Relaxed crystal structures

Ag2CuAuI4 (I-4), relaxed in r2SCAN+rVV10:
{"group": "I-4", "cell": {"a": 6.371, "c": 12.62}, "sites": [["Ag", "2a", 0, 0, 0], ["Ag", "2c", 0, 0.5, 0.25], ["Cu", "2b", 0, 0, 0.5], ["Au", "2d", 0, 0.5, 0.75], ["I", "8g", 0.2679, 0.2634, 0.1189]]}

CuHg3Te2I3 (P1), relaxed in r2SCAN+rVV10:
{"group": "P1", "cell": {"a": 6.386, "b": 7.827, "c": 7.692, "alpha": 78.92, "beta": 63.65, "gamma": 65.43}, "sites": [["Cu", "1a", 0.2, 0.4, 0.2], ["Hg", "1a", 0.3974, 0.7875, 0.4796], ["Hg", "1a", 0.5443, 0.1918, 0.627], ["Hg", "1a", 0.8027, 0.63, 0.7645], ["I", "1a", 0.0608, 0.1135, 0.3153], ["Te", "1a", 0.2638, 0.496, 0.4678], ["Te", "1a", 0.358, 0.9157, 0.802], ["I", "1a", 0.6514, 0.2895, 0.9254], ["I", "1a", 0.8707, 0.6926, 0.1178]]}

Cu3HgTeI3 (C2221), relaxed in r2SCAN+rVV10:
{"group": "C222_1", "cell": {"a": 12.208, "b": 12.325, "c": 6.128}, "sites": [["Hg", "4a", 0.9239, 0, 0], ["Cu", "4a", 0.3778, 0, 0], ["Cu", "8c", 0.1318, 0.2568, -0.005], ["Te", "4b", 0, 0.1635, 0.25], ["I", "4b", 0, 0.6213, 0.25], ["I", "8c", 0.7476, 0.8747, 0.264]]}
